Relaxed structures from a DFT study of the gas-phase ligand exchange Al(CH3)2Cl + AlH3 → AlH(CH3)2 + AlH2Cl

They can include metastable forms and fragments. Learned potentials proposed many of the starting structures.

The products' complex (2 Al, 2 C, 1 Cl and 9 H atoms, singlet), relaxed in ωB97X-D3(BJ):
14
pbc="F F F"
Al 0.118 -0.095 -0.296
C 1.869 0.711 -0.519
H 2.651 -0.056 -0.65
H 2.143 1.323 0.357
H 1.902 1.364 -1.407
C -0.905 -1.258 -1.471
H -1.877 -1.537 -1.032
H -0.358 -2.192 -1.685
H -1.106 -0.771 -2.44
Cl 0.065 1.736 3.204
Al -1.043 0.476 1.936
H -0.988 1.118 0.353
H -0.006 -0.744 1.34
H -2.464 -0.075 2.31

An intermediate (2 Al, 2 C, 1 Cl and 9 H atoms, singlet), relaxed in ωB97X-D3(BJ):
14
pbc="F F F"
Al -0.035 0.161 0.329
C 1.44 -0.18 1.543
H 2.127 0.682 1.599
H 1.076 -0.372 2.567
H 2.03 -1.057 1.232
C -1.353 1.585 0.361
H -0.876 2.579 0.328
H -2.047 1.518 -0.493
H -1.959 1.545 1.283
Cl -1.121 -1.836 -0.091
Al -0.01 -1.364 -2.027
H -1.049 -0.946 -3.137
H 1.192 -2.37 -2.2
H 0.584 0.055 -1.293

The reactants' complex (2 Al, 2 C, 1 Cl and 9 H atoms, singlet), relaxed in ωB97X-D3(BJ):
14
pbc="F F F"
Al -0.548 0.615 -0.391
C 1.214 0.155 0.666
H 1.684 0.253 1.662
H 1.547 1.101 0.196
H 1.716 -0.672 0.143
C -0.473 -0.211 -2.137
H -1.407 -0.045 -2.698
H -0.312 -1.299 -2.066
H 0.349 0.212 -2.739
Cl -0.992 2.662 -0.119
Al -0.381 -0.622 1.845
H -0.179 -2.188 1.824
H -1.594 -0.225 0.685
H -0.626 0.264 3.127
